Relaxed crystal structures

Ag2ZnCl4 (I-42m), relaxed in HSEsol:
{"group": "I-42m", "cell": {"a": 6.048, "c": 10.388}, "sites": [["Ag", "4d", 0, 0.5, 0.25], ["Zn", "2a", 0, 0, 0], ["Cl", "8i", 0.224, 0.224, 0.1156]]}

Ag2PdCl4 (C2/m), relaxed in HSEsol:
{"group": "C2/m", "cell": {"a": 7.928, "b": 10.157, "c": 4.007, "beta": 92.26}, "sites": [["Pd", "2a", 0, 0, 0], ["Ag", "4f", 0.25, 0.25, 0.5], ["Cl", "4g", 0, 0.2252, 0], ["Cl", "4i", 0.2444, 0, 0.3225]]}

K2PdCl4 (P4/mmm), relaxed in HSEsol:
{"group": "P4/mmm", "cell": {"a": 7.024, "c": 4.076}, "sites": [["Pd", "1a", 0, 0, 0], ["K", "2e", 0, 0.5, 0.5], ["Cl", "4j", 0.2302, 0.2302, 0]]}

Cu2PdCl4 (C2/m), relaxed in HSEsol:
{"group": "C2/m", "cell": {"a": 7.531, "b": 10.165, "c": 3.945, "beta": 106.56}, "sites": [["Pd", "2a", 0, 0, 0], ["Cu", "4h", 0, 0.336, 0.5], ["Cl", "4g", 0, 0.2261, 0], ["Cl", "4i", 0.2735, 0, 0.4459]]}

WI2Cl4 (C2/m), relaxed in HSEsol:
{"group": "C2/m", "cell": {"a": 6.723, "b": 11.095, "c": 6.003, "beta": 88.97}, "sites": [["W", "2a", 0, 0, 0], ["I", "4i", 0.3251, 0, 0.2441], ["Cl", "8j", 0.8629, 0.1449, 0.224]]}

WBr2Cl4 (C2/m), relaxed in HSEsol:
{"group": "C2/m", "cell": {"a": 6.457, "b": 10.915, "c": 5.853, "beta": 90.8}, "sites": [["W", "2a", 0, 0, 0], ["Br", "4i", 0.3113, 0, 0.238], ["Cl", "8j", 0.86, 0.1472, 0.2253]]}

Cu2PdCl4 (P-1), no spin, relaxed in HSEsol:
{"group": "P-1", "cell": {"a": 3.883, "b": 6.484, "c": 6.58, "alpha": 102.4, "beta": 105.06, "gamma": 85.57}, "sites": [["Pd", "1a", 0, 0, 0], ["Cu", "2i", 0.5997, 0.1449, 0.4215], ["Cl", "2i", 0.9972, 0.2714, 0.2891], ["Cl", "2i", 0.3792, 0.8027, 0.22]]}

Cu2PdCl4 (C2/m), no spin, relaxed in HSEsol:
{"group": "C2/m", "cell": {"a": 3.978, "b": 13.139, "c": 6.245, "beta": 99.35}, "sites": [["Pd", "2a", 0, 0, 0], ["Cu", "4h", 0, 0.1073, 0.5], ["Cl", "8j", 0.2557, 0.1236, 0.2295]]}

MoBr2Cl4 (C2/m), relaxed in HSEsol:
{"group": "C2/m", "cell": {"a": 6.35, "b": 10.718, "c": 5.68, "beta": 89.31}, "sites": [["Mo", "2a", 0, 0, 0], ["Br", "4i", 0.3146, 0, 0.2374], ["Cl", "8j", 0.8562, 0.1497, 0.2354]]}

WI2Cl4 (Cm), relaxed in HSEsol:
{"group": "Cm", "cell": {"a": 6.429, "b": 11.783, "c": 5.884, "beta": 90.51}, "sites": [["W", "2a", 0, 0, 0], ["I", "4b", 0.8302, 0.1608, 0.2518], ["Cl", "2a", 0.285, 0, 0.236], ["Cl", "2a", 0.7189, 0, 0.7643], ["Cl", "4b", 0.1552, 0.1357, 0.7819]]}

Cu2PdCl4 (C2), relaxed in HSEsol:
{"group": "C2", "cell": {"a": 5.294, "b": 11.933, "c": 5.048, "beta": 96.54}, "sites": [["Pd", "2a", 0, 0.745, 0], ["Cu", "2a", 0, 0.0148, 0], ["Cu", "2b", 0, 0.5072, 0.5], ["Cl", "4c", 0.2638, 0.111, 0.7562], ["Cl", "4c", 0.2277, 0.8804, 0.2548]]}

Cu2PdCl4 (P-1), relaxed in HSEsol:
{"group": "P-1", "cell": {"a": 4.128, "b": 6.327, "c": 6.002, "alpha": 69.3, "beta": 98.51, "gamma": 85.28}, "sites": [["Pd", "1a", 0, 0, 0], ["Cu", "2i", 0.191, 0.3548, 0.3754], ["Cl", "2i", 0.3185, 0.2515, 0.0844], ["Cl", "2i", 0.1985, 0.7308, 0.3841]]}

Cu2PdCl4 (P1), no spin, relaxed in HSEsol:
{"group": "P1", "cell": {"a": 5.146, "b": 5.023, "c": 5.891, "alpha": 92.86, "beta": 105.65, "gamma": 96.74}, "sites": [["Pd", "1a", 0.747, 0.998, 0.491], ["Cu", "1a", 0.0238, 0.0509, 0.0266], ["Cu", "1a", 0.4249, 0.5091, -0.0119], ["Cl", "1a", 0.3334, 0.7952, 0.2517], ["Cl", "1a", 0.7919, 0.2906, 0.2135], ["Cl", "1a", 0.1839, 0.1723, 0.7139], ["Cl", "1a", 0.7233, 0.6957, 0.7704]]}
